Relaxed surfaces of CrTi2O5 (Cmcm)

Miller indices refer to the conventional cell with roughly a = 3.8 Å, b = 9.8 Å, c = 10.2 Å. A slab's termination, or an adsorbate's site, needn't be the most stable one. Unless it was free, the lattice is the bulk crystal's, which may come from another functional.

A (110) slab with O added as an adsorbate (8 Cr, 41 O and 16 Ti atoms), relaxed in r2SCAN+U with the first 18 atoms held:
65
Lattice="5.2946 0 0 0 10.0514 0 0 0 27.4477" pbc="T T F"
O 4.106 0.529 6.222
O 2.978 7.499 6.169
O 4.088 4.409 6.267
Cr 3.04 2.463 6.469
O 1.73 1.008 6.706
O 1.723 3.911 6.743
Ti 2.704 5.747 6.839
Ti 2.727 9.263 6.823
Ti 0.129 0.619 7.539
O 0.958 6.074 7.464
O 1 8.896 7.452
Ti 0.124 4.303 7.552
O 4.931 2.438 7.943
Cr 5.05 7.507 7.973
O 3.768 9.172 8.338
O 3.687 5.925 8.351
O 0.354 0.46 9.586
O 0.118 4.431 9.586
Cr 4.332 2.704 9.94
O 4.61 7.529 10.199
O 3.137 1.191 10.332
Ti 4.04 9.409 10.309
O 2.921 3.983 10.403
Ti 3.867 5.739 10.379
O 2.164 6.201 10.997
Ti 1.505 0.735 11.064
O 2.42 9.049 11.076
Ti 1.32 4.396 11.19
Cr 0.994 7.725 11.398
O 0.601 2.504 11.457
O 5.238 9.468 11.839
O 5.007 5.488 11.86
O 1.744 0.834 13.061
O 1.69 4.207 13.112
Cr 0.628 2.513 13.51
O 0.868 7.613 13.462
Ti 0.091 5.637 13.846
Ti 0.083 9.354 13.818
O 4.568 1.14 13.957
O 4.58 3.804 14.063
O 3.595 6.171 14.418
O 3.671 8.929 14.371
Ti 2.884 0.722 14.596
Ti 2.95 4.409 14.72
Cr 2.312 7.542 14.917
O 1.905 2.448 15.046
O 1.318 5.763 15.339
O 1.316 9.452 15.272
O 3.289 0.791 16.479
O 3.182 4.19 16.513
O 2.43 7.651 16.812
Cr 2.169 2.54 17.062
Ti 1.695 5.602 17.406
Ti 1.692 9.379 17.396
O 0.856 1.145 17.496
O 0.939 3.877 17.634
Ti 4.35 0.748 18.027
O 0.145 6.187 18.094
O 0.112 8.97 18.14
Cr 4.081 7.525 18.45
O 3.656 2.384 18.464
Ti 4.515 4.385 18.648
O 2.993 5.775 18.668
O 3.023 9.508 18.674
O 4.938 4.263 20.193

A (110) slab with O added as an adsorbate (8 Cr, 41 O and 16 Ti atoms), relaxed in r2SCAN+U with the first 18 atoms held:
65
Lattice="5.2946 0 0 0 10.0514 0 0 0 27.4477" pbc="T T F"
O 4.106 0.529 6.222
O 2.978 7.499 6.169
O 4.088 4.409 6.267
Cr 3.04 2.463 6.469
O 1.73 1.008 6.706
O 1.723 3.911 6.743
Ti 2.704 5.747 6.839
Ti 2.727 9.263 6.823
Ti 0.129 0.619 7.539
O 0.958 6.074 7.464
O 1 8.896 7.452
Ti 0.124 4.303 7.552
O 4.931 2.438 7.943
Cr 5.05 7.507 7.973
O 3.768 9.172 8.338
O 3.687 5.925 8.351
O 0.354 0.46 9.586
O 0.118 4.431 9.586
Cr 4.331 2.711 9.926
O 4.605 7.523 10.221
O 3.144 1.187 10.288
Ti 4.062 9.423 10.308
O 2.922 3.978 10.436
Ti 3.843 5.75 10.37
O 2.139 6.212 10.943
Ti 1.528 0.761 11.073
O 2.455 9.068 11.11
Ti 1.303 4.392 11.177
O 0.581 2.521 11.425
Cr 1.018 7.759 11.369
O 5.269 9.464 11.847
O 4.963 5.464 11.874
O 1.821 0.965 12.987
O 1.61 4.286 13.102
O 0.782 7.424 13.426
Cr 0.615 2.508 13.503
Ti 0.014 5.635 13.814
Ti 5.242 9.327 13.828
O 4.7 1.076 13.972
O 4.52 3.821 14.061
O 3.578 8.812 14.316
O 3.63 6.121 14.419
Ti 2.863 0.647 14.56
Ti 2.847 4.297 14.76
Cr 2.233 7.475 14.9
O 1.83 2.566 15.049
O 1.207 9.278 15.243
O 1.262 5.683 15.302
O 3.191 0.729 16.481
O 3.138 4.172 16.536
O 2.362 7.569 16.796
Cr 2.09 2.501 17.053
O 0.774 1.097 17.446
Ti 1.641 5.575 17.431
Ti 1.621 9.332 17.357
O 0.886 3.844 17.652
Ti 4.268 0.7 18.002
O 0.085 6.145 18.116
O 0.046 8.931 18.123
O 3.59 2.336 18.453
Cr 4.019 7.49 18.456
O 2.943 9.442 18.647
Ti 4.46 4.333 18.663
O 2.93 5.731 18.694
O 4.873 4.189 20.207

A (110) slab with O added as an adsorbate (8 Cr, 41 O and 16 Ti atoms), relaxed in r2SCAN+U with the first 18 atoms held:
65
Lattice="5.2946 0 0 0 10.0514 0 0 0 27.4477" pbc="T T F"
O 4.106 0.529 6.222
O 2.978 7.499 6.169
O 4.088 4.409 6.267
Cr 3.04 2.463 6.469
O 1.73 1.008 6.706
O 1.723 3.911 6.743
Ti 2.704 5.747 6.839
Ti 2.727 9.263 6.823
Ti 0.129 0.619 7.539
O 0.958 6.074 7.464
O 1 8.896 7.452
Ti 0.124 4.303 7.552
O 4.931 2.438 7.943
Cr 5.05 7.507 7.973
O 3.768 9.172 8.338
O 3.687 5.925 8.351
O 0.354 0.46 9.586
O 0.118 4.431 9.586
Cr 4.327 2.703 9.929
O 4.6 7.517 10.22
O 3.133 1.186 10.313
Ti 4.049 9.423 10.313
O 2.928 3.971 10.447
Ti 3.853 5.747 10.376
O 2.14 6.205 10.945
Ti 1.505 0.744 11.08
O 2.444 9.065 11.119
Ti 1.308 4.394 11.176
O 0.593 2.512 11.45
Cr 1.011 7.752 11.374
O 5.253 9.472 11.816
O 4.975 5.462 11.877
O 1.756 0.894 13.058
O 1.633 4.269 13.109
O 0.845 7.399 13.432
Cr 0.613 2.526 13.513
Ti 0.063 5.664 13.825
Ti 0.064 9.367 13.814
O 4.568 1.176 13.97
O 4.55 3.843 14.064
O 3.53 8.895 14.311
O 3.668 6.141 14.428
Ti 2.924 0.619 14.555
Ti 2.883 4.32 14.755
Cr 2.28 7.503 14.904
O 1.878 2.521 15.037
O 1.306 5.673 15.314
O 1.274 9.337 15.294
O 3.243 0.766 16.452
O 3.177 4.165 16.524
O 2.405 7.572 16.805
Cr 2.133 2.504 17.047
Ti 1.682 5.578 17.427
Ti 1.652 9.337 17.355
O 0.819 1.108 17.46
O 0.926 3.846 17.646
Ti 4.31 0.713 17.997
O 0.133 6.148 18.122
O 0.079 8.934 18.112
O 3.637 2.347 18.447
Cr 4.057 7.486 18.442
O 2.991 9.469 18.634
Ti 4.508 4.336 18.668
O 2.979 5.726 18.688
O 4.926 4.192 20.211

A (110) slab (8 Cr, 40 O and 16 Ti atoms, net moment 2 μB), relaxed in r2SCAN+U with the first 18 atoms held:
64
Lattice="5.2946 0 0 0 10.0514 0 0 0 27.4477" pbc="T T F"
O 4.106 0.529 6.222
O 2.978 7.499 6.169
O 4.088 4.409 6.267
Cr 3.04 2.463 6.469
O 1.73 1.008 6.706
O 1.723 3.911 6.743
Ti 2.704 5.747 6.839
Ti 2.727 9.263 6.823
Ti 0.129 0.619 7.539
O 0.958 6.074 7.464
O 1 8.896 7.452
Ti 0.124 4.303 7.552
O 4.931 2.438 7.943
Cr 5.05 7.507 7.973
O 3.768 9.172 8.338
O 3.687 5.925 8.351
O 0.354 0.46 9.586
O 0.118 4.431 9.586
Cr 4.325 2.71 9.928
O 4.611 7.543 10.205
O 3.131 1.196 10.288
Ti 4.058 9.409 10.314
O 2.911 3.976 10.432
Ti 3.843 5.745 10.376
O 2.137 6.208 10.965
Ti 1.527 0.755 11.066
O 2.44 9.073 11.11
Ti 1.289 4.401 11.164
Cr 1 7.744 11.396
O 0.576 2.526 11.457
O 4.966 5.487 11.838
O 5.254 9.461 11.872
O 1.831 0.967 13.012
O 1.613 4.295 13.133
Cr 0.607 2.508 13.519
O 0.909 7.513 13.469
Ti 0.036 5.658 13.817
Ti 0 9.314 13.845
O 4.73 1.065 14.003
O 4.447 3.757 14.049
O 3.637 8.816 14.369
O 3.592 6.103 14.46
Ti 2.879 0.648 14.556
Ti 2.855 4.322 14.682
Cr 2.265 7.485 14.945
O 1.801 2.592 15.097
O 1.258 9.313 15.317
O 1.309 5.733 15.432
O 3.201 0.793 16.514
O 3.191 4.149 16.59
O 2.412 7.593 16.885
Cr 2.088 2.516 17.032
Ti 1.673 5.664 17.388
Ti 1.648 9.383 17.359
O 0.793 1.134 17.486
O 0.908 3.884 17.708
Ti 4.285 0.735 18.016
O 0.138 6.194 18.145
O 0.08 8.973 18.149
Ti 4.368 4.387 18.157
Cr 4.057 7.551 18.446
O 3.671 2.389 18.504
O 3.022 5.72 18.697
O 2.976 9.487 18.678

A (110) slab with O2H added as an adsorbate (8 Cr, 1 H, 42 O and 16 Ti atoms, net moment 1 μB), relaxed in r2SCAN+U with the first 18 atoms held:
67
Lattice="5.2946 0 0 0 10.0514 0 0 0 27.4477" pbc="T T F"
O 4.106 0.529 6.222
O 2.978 7.499 6.169
O 4.088 4.409 6.267
Cr 3.04 2.463 6.469
O 1.73 1.008 6.706
O 1.723 3.911 6.743
Ti 2.704 5.747 6.839
Ti 2.727 9.263 6.823
Ti 0.129 0.619 7.539
O 0.958 6.074 7.464
O 1 8.896 7.452
Ti 0.124 4.303 7.552
O 4.931 2.438 7.943
Cr 5.05 7.507 7.973
O 3.768 9.172 8.338
O 3.687 5.925 8.351
O 0.354 0.46 9.586
O 0.118 4.431 9.586
Cr 4.344 2.71 9.951
O 4.61 7.516 10.215
Ti 4.028 9.417 10.317
O 3.162 1.176 10.36
O 2.947 3.993 10.415
Ti 3.841 5.764 10.362
O 2.153 6.221 10.971
Ti 1.488 0.749 11.065
O 2.429 9.04 11.105
Ti 1.323 4.377 11.175
O 0.756 2.518 11.302
Cr 0.998 7.751 11.421
O 5.207 9.456 11.841
O 4.973 5.452 11.881
O 1.578 0.787 13.081
O 1.632 4.348 13.123
Cr 0.389 2.429 13.541
O 0.551 7.518 13.543
Ti 0.018 5.626 13.783
Ti 5.199 9.363 13.842
O 4.321 1.073 13.903
O 4.461 3.815 14.107
O 3.501 8.898 14.439
O 3.683 6.056 14.492
Ti 2.675 0.656 14.6
Ti 2.809 4.294 14.727
Cr 2.294 7.381 14.863
O 1.931 2.523 15.075
O 1.276 5.632 15.298
O 1.062 9.605 15.308
O 3.05 0.777 16.546
O 3.044 4.214 16.67
O 1.896 7.606 16.909
Cr 1.938 2.542 17.059
Ti 1.431 5.66 17.323
Ti 1.426 9.382 17.368
O 0.596 1.18 17.541
O 0.62 3.905 17.474
Ti 4.105 0.73 18.051
O 5.087 6.102 18.084
O 5.119 9.001 18.164
Ti 4.192 4.365 18.399
Cr 3.792 7.559 18.44
O 3.438 2.416 18.528
O 2.674 5.75 18.665
O 2.754 9.469 18.685
O 0.031 3.748 20.149
H 0.749 4.39 20.296
O 4.131 4.557 20.264

A (110) slab with O2H added as an adsorbate (8 Cr, 1 H, 42 O and 16 Ti atoms, net moment 1 μB), relaxed in r2SCAN+U with the first 18 atoms held:
67
Lattice="5.2946 0 0 0 10.0514 0 0 0 27.4477" pbc="T T F"
O 4.106 0.529 6.222
O 2.978 7.499 6.169
O 4.088 4.409 6.267
Cr 3.04 2.463 6.469
O 1.73 1.008 6.706
O 1.723 3.911 6.743
Ti 2.704 5.747 6.839
Ti 2.727 9.263 6.823
Ti 0.129 0.619 7.539
O 0.958 6.074 7.464
O 1 8.896 7.452
Ti 0.124 4.303 7.552
O 4.931 2.438 7.943
Cr 5.05 7.507 7.973
O 3.768 9.172 8.338
O 3.687 5.925 8.351
O 0.354 0.46 9.586
O 0.118 4.431 9.586
Cr 4.339 2.712 9.932
O 4.596 7.51 10.231
O 3.154 1.188 10.303
Ti 4.061 9.428 10.303
O 2.919 3.969 10.438
Ti 3.838 5.745 10.369
O 2.128 6.208 10.928
Ti 1.529 0.756 11.077
O 2.449 9.062 11.084
Ti 1.305 4.389 11.186
O 0.592 2.525 11.429
Cr 1.016 7.76 11.354
O 5.265 9.464 11.834
O 4.941 5.428 11.887
O 1.807 0.923 12.989
O 1.628 4.315 13.119
O 0.791 7.414 13.404
Cr 0.658 2.508 13.52
Ti 5.294 5.649 13.809
Ti 5.241 9.342 13.814
O 4.714 1.091 13.988
O 4.553 3.819 14.157
O 3.564 8.799 14.254
O 3.619 6.121 14.411
Ti 2.892 0.639 14.569
Ti 2.859 4.271 14.787
Cr 2.221 7.483 14.875
O 1.985 2.556 14.972
O 1.192 9.253 15.234
O 1.235 5.715 15.317
O 3.222 0.52 16.458
O 3.065 4.295 16.655
O 2.304 7.555 16.804
Cr 1.967 2.606 17.197
O 0.773 1.07 17.429
Ti 1.546 5.68 17.38
Ti 1.62 9.359 17.359
O 0.619 3.989 17.541
Ti 4.28 0.654 17.961
O 5.238 6.192 18.13
O 0.035 8.938 18.164
O 3.784 2.327 18.458
Ti 4.312 4.438 18.473
Cr 3.938 7.586 18.486
O 2.82 5.791 18.7
O 2.895 9.436 18.699
O 5.131 4.155 20.129
H 3.634 3.007 20.408
O 3.743 3.973 20.511

A (110) slab with O2H added as an adsorbate (8 Cr, 1 H, 42 O and 16 Ti atoms, net moment 1 μB), relaxed in r2SCAN+U with the first 18 atoms held:
67
Lattice="5.2946 0 0 0 10.0514 0 0 0 27.4477" pbc="T T F"
O 4.106 0.529 6.222
O 2.978 7.499 6.169
O 4.088 4.409 6.267
Cr 3.04 2.463 6.469
O 1.73 1.008 6.706
O 1.723 3.911 6.743
Ti 2.704 5.747 6.839
Ti 2.727 9.263 6.823
Ti 0.129 0.619 7.539
O 0.958 6.074 7.464
O 1 8.896 7.452
Ti 0.124 4.303 7.552
O 4.931 2.438 7.943
Cr 5.05 7.507 7.973
O 3.768 9.172 8.338
O 3.687 5.925 8.351
O 0.354 0.46 9.586
O 0.118 4.431 9.586
Cr 4.336 2.706 9.937
O 4.615 7.515 10.23
O 3.153 1.179 10.309
Ti 4.071 9.418 10.318
O 2.908 3.982 10.372
Ti 3.845 5.758 10.373
O 2.159 6.206 11.011
Ti 1.527 0.737 11.068
O 2.443 9.051 11.088
Ti 1.313 4.373 11.158
O 0.579 2.52 11.409
Cr 1.022 7.752 11.451
O 4.968 5.43 11.873
O 5.263 9.462 11.852
O 1.791 0.962 12.976
O 1.65 4.25 13.1
Cr 0.576 2.486 13.471
O 0.617 7.445 13.508
Ti 0.051 5.618 13.786
O 4.598 1.102 13.888
Ti 5.204 9.362 13.874
O 4.502 3.75 14.044
O 3.553 8.847 14.419
O 3.721 6.001 14.507
Ti 2.792 0.662 14.564
Ti 2.868 4.223 14.736
Cr 2.328 7.346 14.857
O 1.752 2.57 15.061
O 1.32 5.579 15.29
O 1.095 9.57 15.292
O 3.055 0.84 16.518
O 3.108 4.099 16.625
O 1.87 7.574 16.891
Cr 1.905 2.513 17.05
Ti 1.437 5.665 17.319
Ti 1.388 9.379 17.303
O 0.566 1.171 17.542
O 0.616 3.907 17.466
Ti 4.068 0.728 18.036
O 5.103 6.109 18.103
O 5.094 8.988 18.105
Ti 4.235 4.37 18.383
Cr 3.78 7.556 18.382
O 3.323 2.364 18.564
O 2.73 5.723 18.603
O 2.731 9.446 18.619
O 5.166 3.789 19.909
H 3.413 3.258 20.44
O 3.875 4.12 20.474

A (110) slab (8 Cr, 40 O and 16 Ti atoms), relaxed in r2SCAN+U with the first 18 atoms held:
64
Lattice="5.2946 0 0 0 10.0514 0 0 0 27.4477" pbc="T T F"
O 4.106 0.529 6.222
O 2.978 7.499 6.169
O 4.088 4.409 6.267
Cr 3.04 2.463 6.469
O 1.73 1.008 6.706
O 1.723 3.911 6.743
Ti 2.704 5.747 6.839
Ti 2.727 9.263 6.823
Ti 0.129 0.619 7.539
O 0.958 6.074 7.464
O 1 8.896 7.452
Ti 0.124 4.303 7.552
O 4.931 2.438 7.943
Cr 5.05 7.507 7.973
O 3.768 9.172 8.338
O 3.687 5.925 8.351
O 0.354 0.46 9.586
O 0.118 4.431 9.586
Cr 4.334 2.705 9.938
O 4.612 7.516 10.229
O 3.153 1.18 10.313
Ti 4.072 9.418 10.32
O 2.907 3.981 10.376
Ti 3.845 5.759 10.376
O 2.156 6.205 11.007
Ti 1.527 0.735 11.072
Ti 1.307 4.377 11.148
O 2.443 9.05 11.087
O 0.584 2.519 11.413
Cr 1.02 7.752 11.447
O 4.967 5.435 11.871
O 5.263 9.462 11.854
O 1.793 0.951 12.983
O 1.642 4.26 13.1
Cr 0.579 2.479 13.473
O 0.634 7.442 13.503
Ti 0.052 5.626 13.797
O 4.608 1.099 13.898
Ti 5.221 9.362 13.882
O 4.497 3.745 14.018
O 3.566 8.842 14.412
O 3.701 6.002 14.481
Ti 2.803 0.654 14.573
Ti 2.86 4.234 14.679
Cr 2.318 7.362 14.868
O 1.751 2.569 15.068
O 1.296 5.592 15.325
O 1.117 9.548 15.302
O 3.107 0.836 16.519
O 3.136 4.094 16.56
O 2.056 7.596 16.909
Cr 1.974 2.518 17.041
Ti 1.485 9.394 17.327
Ti 1.518 5.714 17.372
O 0.658 1.174 17.538
O 0.78 3.908 17.667
Ti 4.154 0.75 18.038
O 5.255 6.201 18.115
O 5.201 9.002 18.132
Ti 4.249 4.38 18.155
Cr 3.886 7.581 18.415
O 3.512 2.406 18.534
O 2.823 9.484 18.649
O 2.861 5.716 18.658
